Relaxed structures from a DFT study of the gas-phase reaction SiCl(CH3)3 + Si(NH2)(OSiH3)3 → Si(CH3)3(NH2) + SiCl(OSiH3)3; second reactant: a molecular model of an amino group on oxide, surface modeled: silicon oxynitride

They can include metastable forms and fragments. Learned potentials proposed many of the starting structures.

An intermediate (3 C, 1 Cl, 20 H, 1 N, 3 O and 5 Si atoms, singlet), relaxed in ωB97X-D3(BJ):
33
pbc="F F F"
C 1.913 0.893 2.248
H 2.745 0.505 2.858
H 1.363 1.623 2.863
H 2.345 1.424 1.388
Si 0.823 -0.515 1.711
C 1.653 -1.669 0.526
H 2.425 -2.244 1.062
H 0.919 -2.377 0.111
H 2.134 -1.137 -0.307
C 0.054 -1.406 3.145
H 0.822 -1.934 3.731
H -0.674 -2.147 2.779
H -0.47 -0.714 3.824
Cl -2.363 -1.824 -0.128
N -0.603 0.224 0.839
H -1.333 -0.594 0.675
H -1.059 0.914 1.436
Si -0.51 0.86 -0.836
O 0.581 2.054 -0.782
Si 1.964 2.364 -1.626
H 2.48 3.674 -1.162
H 2.97 1.308 -1.341
H 1.687 2.407 -3.082
O 0.035 -0.288 -1.808
Si -0.477 -1.552 -2.761
H 0.385 -1.456 -3.972
H -0.207 -2.845 -2.104
H -1.885 -1.381 -3.17
O -1.957 1.443 -1.181
Si -3.585 1.121 -1.22
H -3.9 0.037 -2.17
H -4.205 2.386 -1.697
H -4.07 0.844 0.151
